Relaxed surfaces of Ba2Ta2O7 (Cmcm)

Miller indices refer to the conventional cell with roughly a = 4.1 Å, b = 27.4 Å, c = 5.9 Å. A slab's termination, or an adsorbate's site, needn't be the most stable one. Unless it was free, the lattice is the bulk crystal's, which may come from another functional.

A (010) slab (4 Ba, 14 O and 4 Ta atoms), relaxed in RPBE:
22
Lattice="4.0876 0 0 0 5.9665 0 0 0 27.528" pbc="T T F"
O 2.044 3.051 8.024
O 2.044 5.899 8.024
Ba 0 1.492 8.552
Ta 2.044 4.475 9.179
O 0 4.475 9.509
O 2.044 0.042 10.944
O 2.044 2.942 10.944
Ta 2.044 1.492 12.209
Ba 0 4.475 12.272
O 0 1.492 12.378
O 2.044 0 13.764
O 2.044 2.983 13.764
O 0 4.475 15.15
Ba 0 1.492 15.256
Ta 2.044 4.475 15.319
O 2.044 3.025 16.584
O 2.044 5.925 16.584
O 0 1.492 18.019
Ta 2.044 1.492 18.349
Ba 0 4.475 18.976
O 2.044 0.068 19.504
O 2.044 2.916 19.504

A (010) slab with H2O added as an adsorbate (8 Ba, 2 H, 29 O and 8 Ta atoms), relaxed in RPBE with the first 30 atoms held:
47
Lattice="4.0876 5.9665 0 -4.0876 5.9665 0 0 0 27.528" pbc="T T F"
O -2.044 3.051 6.774
O 2.044 3.051 6.774
O -2.044 5.899 6.774
O 2.044 5.899 6.774
Ba 0 1.492 7.302
Ba 0 7.458 7.302
Ta -2.044 4.475 7.929
Ta 2.044 4.475 7.929
O 0 4.475 8.259
O 0 10.441 8.259
O -2.044 6.008 9.694
O 2.044 6.008 9.694
O -2.044 8.908 9.694
O 2.044 8.908 9.694
Ba 0 4.475 11.022
Ta -2.044 7.458 10.959
Ta 2.044 7.458 10.959
Ba 0 10.441 11.022
O 0 1.492 11.128
O 0 7.458 11.128
O -2.044 2.983 12.514
O 2.044 2.983 12.514
O -2.044 5.967 12.514
O 2.044 5.967 12.514
O 0 4.475 13.9
O 0 10.441 13.9
Ba 0 1.492 14.006
Ba 0 7.458 14.006
Ta -2.044 4.475 14.069
Ta 2.044 4.475 14.069
O -2.085 5.931 15.333
O 2.087 5.933 15.324
O -2.006 8.982 15.334
O 2.002 8.983 15.324
O 0.004 1.475 16.777
O -0.003 7.495 16.772
Ta -2.046 7.477 17.079
Ta 2.04 7.463 17.09
Ba 0.004 10.451 17.363
O 2.055 6.028 18.244
O -2.072 6.053 18.272
O -2.012 8.881 18.27
O 2.028 8.889 18.256
Ba 0.016 4.454 18.712
H -1.648 6.353 20.037
O -1.116 6.112 20.84
H -0.716 6.946 21.131

A (010) slab with H2O added as an adsorbate (8 Ba, 2 H, 29 O and 8 Ta atoms), relaxed in RPBE with the first 30 atoms held:
47
Lattice="4.0876 5.9665 0 -4.0876 5.9665 0 0 0 27.528" pbc="T T F"
O -2.044 3.051 6.774
O 2.044 3.051 6.774
O -2.044 5.899 6.774
O 2.044 5.899 6.774
Ba 0 1.492 7.302
Ba 0 7.458 7.302
Ta -2.044 4.475 7.929
Ta 2.044 4.475 7.929
O 0 4.475 8.259
O 0 10.441 8.259
O -2.044 6.008 9.694
O 2.044 6.008 9.694
O -2.044 8.908 9.694
O 2.044 8.908 9.694
Ba 0 4.475 11.022
Ta -2.044 7.458 10.959
Ta 2.044 7.458 10.959
Ba 0 10.441 11.022
O 0 1.492 11.128
O 0 7.458 11.128
O -2.044 2.983 12.514
O 2.044 2.983 12.514
O -2.044 5.967 12.514
O 2.044 5.967 12.514
O 0 4.475 13.9
O 0 10.441 13.9
Ba 0 1.492 14.006
Ba 0 7.458 14.006
Ta -2.044 4.475 14.069
Ta 2.044 4.475 14.069
O -2.003 3.03 15.347
O 2.003 3.03 15.347
O -2 5.946 15.311
O 2 5.946 15.311
O 0.001 1.522 16.77
O 0.001 7.428 16.78
Ta -2.04 7.434 17.086
Ta 2.041 7.434 17.086
Ba 0.001 4.436 17.347
O -2.031 5.969 18.203
O 2.032 5.969 18.204
O -2.074 8.808 18.327
O 2.075 8.808 18.327
Ba 0.001 10.422 18.773
H 0.762 1.405 20.049
H -0.765 1.401 20.053
O 0 0.946 20.452

A (010) slab (8 Ba, 28 O and 8 Ta atoms), relaxed in RPBE with the first 30 atoms held:
44
Lattice="4.0876 5.9665 0 -4.0876 5.9665 0 0 0 27.528" pbc="T T F"
O -2.044 3.051 6.774
O 2.044 3.051 6.774
O -2.044 5.899 6.774
O 2.044 5.899 6.774
Ba 0 1.492 7.302
Ba 0 7.458 7.302
Ta -2.044 4.475 7.929
Ta 2.044 4.475 7.929
O 0 4.475 8.259
O 0 10.441 8.259
O -2.044 6.008 9.694
O 2.044 6.008 9.694
O -2.044 8.908 9.694
O 2.044 8.908 9.694
Ba 0 4.475 11.022
Ta -2.044 7.458 10.959
Ta 2.044 7.458 10.959
Ba 0 10.441 11.022
O 0 1.492 11.128
O 0 7.458 11.128
O -2.044 2.983 12.514
O 2.044 2.983 12.514
O -2.044 5.967 12.514
O 2.044 5.967 12.514
O 0 4.475 13.9
O 0 10.441 13.9
Ba 0 1.492 14.006
Ba 0 7.458 14.006
Ta -2.044 4.475 14.069
Ta 2.044 4.475 14.069
O -2.083 5.931 15.329
O 2.083 5.931 15.329
O -2.004 8.985 15.329
O 2.005 8.985 15.329
O 0 1.498 16.774
O 0 7.456 16.775
Ta -2.044 7.462 17.092
Ta 2.044 7.462 17.092
Ba 0 10.445 17.396
O -2.075 6.035 18.255
O 2.075 6.035 18.255
O -2.013 8.889 18.254
O 2.013 8.889 18.254
Ba 0 4.48 18.434
